Relaxed structures: Pm-3m ScAl3(100) on P63/mmc Lu(10-10)

6 cells of ScAl3(100) on 5 of Lu(10-10), with [012] along [2-423]; the film is strained by −0.2% and −4.1% in the plane and +1.5% along its normal. The learned potential PET-MAD placed the film on the substrate, for up to three pairs of terminations. DFT then relaxed up to 6 Å on each side of the interface, with the rest of the substrate held and the rest of the film rigid, and the same atoms of each slab alone.

The interface (54 Al, 40 Lu and 18 Sc atoms), relaxed in r2SCAN+rVV10:
112
Lattice="-6.9997 5.4603 0 -3.4998 -10.9207 0 0 0 35.84" pbc="T T F"
Lu -5.254 -6.828 6.924
Lu -8.754 -1.368 6.924
Lu -5.254 -1.368 6.924
Lu -1.754 -1.368 6.924
Lu -5.254 4.093 6.924
Lu -3.5 -9.558 7.924
Lu -7 -4.098 7.924
Lu -3.5 -4.098 7.924
Lu -7 1.362 7.924
Lu -3.5 1.362 7.924
Lu -7 -6.828 9.79
Lu -3.5 -6.828 9.79
Lu -7 -1.368 9.79
Lu -3.501 -1.368 9.79
Lu -7 4.092 9.79
Lu -8.752 -4.1 10.798
Lu -5.252 -4.1 10.798
Lu -1.753 -4.099 10.798
Lu -5.252 1.361 10.798
Lu -1.753 1.361 10.798
Lu -5.184 -1.409 12.821
Lu -8.819 -1.331 12.821
Lu -5.251 4.089 12.777
Lu -5.337 -6.766 12.939
Lu -1.666 -1.433 12.94
Lu -3.502 -4.099 13.625
Lu -7.082 -3.899 13.556
Lu -6.923 1.159 13.555
Lu -3.491 -9.435 13.789
Lu -3.512 1.235 13.789
Lu -7 -1.369 15.816
Lu -5.25 4.093 15.98
Lu -5.542 -4.844 16.06
Lu -1.46 -3.353 16.059
Lu -2.89 -6.334 16.235
Lu -4.11 -1.861 16.234
Lu -5.825 -8.016 16.335
Lu -1.176 -0.181 16.336
Lu -8.551 -3.893 16.526
Lu -5.452 1.157 16.526
Al -3.501 -4.098 18.443
Al -7.063 -5.856 18.492
Al -6.156 -3.161 18.478
Al -7.844 0.425 18.478
Al -6.937 3.119 18.491
Al -4.456 -6.752 18.649
Al -2.544 -1.445 18.648
Al -9.728 -5.169 18.699
Al -8.793 -2.169 18.717
Al -5.207 -0.567 18.717
Al -4.272 2.432 18.699
Al -1.75 1.362 18.773
Al -5.271 -4.976 20.59
Al -1.73 -3.221 20.589
Al -3.513 -8.644 20.733
Sc -2.64 -5.893 20.743
Sc -7.9 -4.082 20.698
Sc -4.361 -2.304 20.743
Al -7 -1.368 20.663
Al -3.488 0.447 20.733
Sc -6.101 1.345 20.698
Al -5.25 4.092 20.67
Sc -6.109 -7.706 20.781
Sc -0.892 -0.492 20.781
Al -4.37 -6.824 22.8
Al -7.005 -5.901 22.77
Al -9.626 -5.003 22.793
Al -3.5 -4.099 22.772
Al -6.132 -3.186 22.773
Al -8.747 -2.273 22.783
Al -2.63 -1.373 22.8
Al -5.253 -0.464 22.783
Al -7.868 0.449 22.773
Al -1.75 1.362 22.805
Al -4.374 2.266 22.793
Al -6.995 3.164 22.77
Al -3.5 -8.65 24.85
Sc -6.125 -7.739 24.855
Sc -2.625 -5.918 24.855
Al -5.25 -5.009 24.85
Sc -7.875 -4.098 24.855
Al -1.75 -3.189 24.85
Sc -4.375 -2.278 24.855
Al -7 -1.369 24.85
Sc -0.875 -0.458 24.855
Al -3.5 0.451 24.85
Sc -6.125 1.362 24.855
Al -5.25 4.091 24.85
Al -4.377 -6.822 26.945
Al -7 -5.915 26.946
Al -9.627 -5.002 26.945
Al -3.501 -4.095 26.946
Al -6.127 -3.182 26.945
Al -8.75 -2.275 26.946
Al -2.627 -1.362 26.945
Al -5.25 -0.455 26.946
Al -7.877 0.458 26.945
Al -1.751 1.365 26.946
Al -4.377 2.278 26.945
Al -7 3.185 26.946
Al -3.502 -8.645 28.995
Sc -6.128 -7.736 28.989
Sc -2.628 -5.916 28.989
Al -5.252 -5.005 28.995
Sc -7.878 -4.096 28.989
Al -1.752 -3.185 28.995
Sc -4.378 -2.276 28.989
Al -7.002 -1.364 28.995
Sc -0.879 -0.456 28.989
Al -3.502 0.456 28.995
Sc -6.128 1.364 28.989
Al -5.252 4.096 28.995

The strained slab of Pm-3m ScAl3(100) alone (54 Al and 18 Sc atoms), relaxed in r2SCAN+rVV10:
72
Lattice="-6.9997 5.4603 0 -3.4998 -10.9207 0 0 0 24" pbc="T T F"
Al -4.374 -6.83 6.821
Al -6.999 -5.92 6.82
Al -9.624 -5.01 6.821
Al -3.499 -4.1 6.82
Al -6.124 -3.19 6.821
Al -8.749 -2.28 6.82
Al -2.625 -1.369 6.821
Al -5.249 -0.46 6.82
Al -7.874 0.451 6.82
Al -1.749 1.36 6.82
Al -4.374 2.271 6.82
Al -6.999 3.18 6.82
Al -3.499 -8.65 8.894
Sc -6.124 -7.74 8.946
Sc -2.624 -5.92 8.946
Al -5.249 -5.01 8.894
Sc -7.874 -4.1 8.946
Al -1.749 -3.19 8.894
Sc -4.374 -2.28 8.946
Al -6.999 -1.37 8.894
Sc -0.874 -0.46 8.946
Al -3.499 0.45 8.894
Sc -6.124 1.36 8.946
Al -5.249 4.09 8.894
Al -4.374 -6.83 10.994
Al -6.998 -5.92 10.988
Al -9.624 -5.01 10.994
Al -3.499 -4.1 10.988
Al -6.124 -3.19 10.994
Al -8.749 -2.28 10.988
Al -2.624 -1.37 10.994
Al -5.249 -0.46 10.988
Al -7.874 0.45 10.994
Al -1.749 1.36 10.988
Al -4.374 2.27 10.994
Al -6.999 3.18 10.988
Al -3.498 -8.651 13.057
Sc -6.124 -7.74 13.062
Sc -2.624 -5.92 13.062
Al -5.248 -5.011 13.057
Sc -7.874 -4.1 13.062
Al -1.748 -3.191 13.057
Sc -4.374 -2.28 13.062
Al -6.998 -1.371 13.057
Sc -0.874 -0.46 13.062
Al -3.498 0.449 13.057
Sc -6.124 1.36 13.062
Al -5.248 4.089 13.057
Al -4.376 -6.824 15.151
Al -6.999 -5.917 15.152
Al -9.625 -5.004 15.151
Al -3.499 -4.097 15.152
Al -6.125 -3.184 15.151
Al -8.749 -2.277 15.152
Al -2.626 -1.364 15.151
Al -5.249 -0.457 15.152
Al -7.875 0.456 15.151
Al -1.749 1.363 15.152
Al -4.376 2.276 15.151
Al -6.999 3.184 15.152
Al -3.501 -8.647 17.201
Sc -6.127 -7.738 17.195
Sc -2.627 -5.918 17.195
Al -5.251 -5.006 17.201
Sc -7.877 -4.098 17.195
Al -1.751 -3.186 17.201
Sc -4.377 -2.278 17.195
Al -7.001 -1.366 17.201
Sc -0.877 -0.458 17.195
Al -3.501 0.454 17.201
Sc -6.127 1.362 17.195
Al -5.251 4.094 17.201

The interface (54 Al, 40 Lu and 18 Sc atoms), relaxed in r2SCAN+rVV10:
112
Lattice="-6.9997 5.4603 0 -3.4998 -10.9207 0 0 0 35.84" pbc="T T F"
Lu -5.254 -6.828 6.765
Lu -8.754 -1.368 6.765
Lu -5.254 -1.368 6.765
Lu -1.754 -1.368 6.765
Lu -5.254 4.093 6.765
Lu -3.5 -9.558 7.764
Lu -7 -4.098 7.764
Lu -3.5 -4.098 7.764
Lu -7 1.362 7.764
Lu -3.5 1.362 7.764
Lu -7 -6.828 9.631
Lu -3.5 -6.828 9.631
Lu -7 -1.368 9.631
Lu -3.501 -1.368 9.631
Lu -7 4.092 9.631
Lu -8.752 -4.1 10.639
Lu -5.252 -4.1 10.639
Lu -1.753 -4.099 10.639
Lu -5.252 1.361 10.639
Lu -1.753 1.361 10.639
Lu -8.76 -6.8 12.728
Lu -5.255 -6.826 12.729
Lu -8.748 -1.392 12.724
Lu -5.243 -1.393 12.664
Lu -1.767 -1.338 12.662
Lu -7.005 1.365 13.505
Lu -3.537 -9.553 13.575
Lu -6.97 -4.094 13.576
Lu -3.47 -4.095 13.578
Lu -3.54 1.368 13.581
Lu -6.877 -1.382 15.579
Lu -7.143 4.119 15.577
Lu -3.517 -6.903 15.768
Lu -6.987 -6.732 15.77
Lu -3.51 -1.352 15.833
Lu -1.66 -4.368 16.311
Lu -5.356 1.659 16.311
Lu -8.759 -4.093 16.385
Lu -5.068 -4.011 16.36
Lu -1.933 1.299 16.358
Sc -7.931 -1.383 18.703
Sc -6.086 4.165 18.702
Sc -4.283 -8.573 18.847
Al -6.982 -7.801 18.752
Al -3.538 -5.796 18.75
Sc -6.241 -5.024 18.849
Sc -2.642 -3.091 18.799
Al -5.289 -2.271 18.785
Al -1.727 -0.407 18.797
Sc -4.371 0.416 18.806
Al -7.007 1.391 18.867
Al -8.761 -4.068 19.228
Al -5.26 -6.798 20.848
Al -1.769 -4.971 20.834
Al -4.393 -4.077 20.85
Al -0.858 -2.232 20.836
Al -6.16 -0.445 20.836
Al -5.249 2.296 20.835
Al -3.538 -10.47 20.92
Al -2.627 -7.643 20.918
Al -7.893 -5.953 20.92
Al -6.98 -3.126 20.918
Al -3.509 -1.339 20.863
Al -2.626 1.402 20.853
Al -8.759 -4.068 22.942
Sc -2.63 -3.152 22.933
Sc -4.389 0.476 22.934
Al -7.009 1.392 22.946
Sc -4.391 -8.608 22.957
Al -7.012 -7.717 22.958
Al -3.507 -5.878 22.957
Sc -6.127 -4.987 22.956
Al -5.257 -2.249 22.961
Sc -7.878 -1.322 22.97
Al -1.762 -0.427 22.962
Sc -6.14 4.106 22.972
Al -3.509 -10.44 25.022
Al -2.635 -7.707 25.022
Al -5.259 -6.799 25.022
Al -7.884 -5.886 25.022
Al -1.76 -4.979 25.022
Al -4.385 -4.066 25.022
Al -7.009 -3.159 25.022
Al -0.885 -2.246 25.022
Al -3.509 -1.339 25.022
Al -6.134 -0.426 25.022
Al -2.635 1.394 25.022
Al -5.259 2.301 25.022
Sc -4.386 -8.619 27.068
Al -7.01 -7.709 27.134
Al -3.51 -5.889 27.134
Sc -6.136 -4.978 27.068
Al -8.76 -4.069 27.134
Sc -2.636 -3.158 27.068
Al -5.26 -2.249 27.134
Sc -7.886 -1.338 27.068
Al -1.76 -0.429 27.134
Sc -4.386 0.482 27.068
Al -7.01 1.392 27.134
Sc -6.136 4.122 27.068
Al -3.51 -10.437 29.214
Al -2.634 -7.705 29.219
Al -5.26 -6.797 29.214
Al -7.884 -5.885 29.219
Al -1.76 -4.977 29.214
Al -4.384 -4.065 29.219
Al -7.01 -3.157 29.214
Al -0.884 -2.245 29.219
Al -3.51 -1.337 29.214
Al -6.133 -0.425 29.219
Al -2.634 1.396 29.219
Al -5.26 2.304 29.214

The strained slab of Pm-3m ScAl3(100) alone (54 Al and 18 Sc atoms), relaxed in r2SCAN+rVV10:
72
Lattice="-6.9997 5.4603 0 -3.4998 -10.9207 0 0 0 24" pbc="T T F"
Sc -4.385 -8.615 6.745
Sc -6.135 -4.975 6.745
Sc -2.635 -3.155 6.745
Sc -7.885 -1.335 6.745
Sc -4.385 0.485 6.745
Sc -6.135 4.126 6.745
Al -7.01 -7.705 6.888
Al -3.51 -5.885 6.888
Al -8.759 -4.065 6.888
Al -5.26 -2.245 6.888
Al -1.76 -0.425 6.888
Al -7.01 1.395 6.888
Al -3.51 -10.435 8.839
Al -2.635 -7.705 8.839
Al -5.26 -6.795 8.839
Al -7.885 -5.885 8.839
Al -1.76 -4.975 8.839
Al -4.385 -4.065 8.839
Al -7.01 -3.155 8.839
Al -0.885 -2.245 8.839
Al -3.51 -1.335 8.839
Al -6.135 -0.425 8.839
Al -2.635 1.395 8.839
Al -5.26 2.305 8.839
Sc -4.385 -8.616 10.929
Al -7.01 -7.705 10.944
Al -3.51 -5.885 10.944
Sc -6.135 -4.975 10.929
Al -8.76 -4.065 10.944
Sc -2.635 -3.155 10.929
Al -5.26 -2.245 10.944
Sc -7.885 -1.335 10.929
Al -1.76 -0.425 10.944
Sc -4.385 0.485 10.929
Al -7.01 1.395 10.944
Sc -6.135 4.125 10.929
Al -3.51 -10.437 13.001
Al -2.635 -7.704 13.002
Al -5.26 -6.797 13.001
Al -7.885 -5.884 13.002
Al -1.76 -4.977 13.001
Al -4.385 -4.064 13.002
Al -7.01 -3.157 13.001
Al -0.885 -2.244 13.002
Al -3.51 -1.337 13.001
Al -6.135 -0.424 13.002
Al -2.635 1.396 13.002
Al -5.26 2.304 13.001
Sc -4.386 -8.616 15.047
Sc -6.136 -4.976 15.047
Sc -2.636 -3.156 15.047
Sc -7.886 -1.336 15.047
Sc -4.386 0.485 15.047
Sc -6.136 4.125 15.047
Al -7.011 -7.707 15.114
Al -3.511 -5.887 15.114
Al -8.761 -4.066 15.114
Al -5.261 -2.246 15.114
Al -1.761 -0.426 15.114
Al -7.011 1.394 15.114
Al -3.511 -10.435 17.194
Al -2.634 -7.702 17.198
Al -5.261 -6.794 17.194
Al -7.884 -5.882 17.198
Al -1.761 -4.974 17.194
Al -4.384 -4.062 17.198
Al -7.011 -3.154 17.194
Al -0.884 -2.242 17.198
Al -3.511 -1.334 17.194
Al -6.134 -0.422 17.198
Al -2.634 1.398 17.198
Al -5.261 2.306 17.194
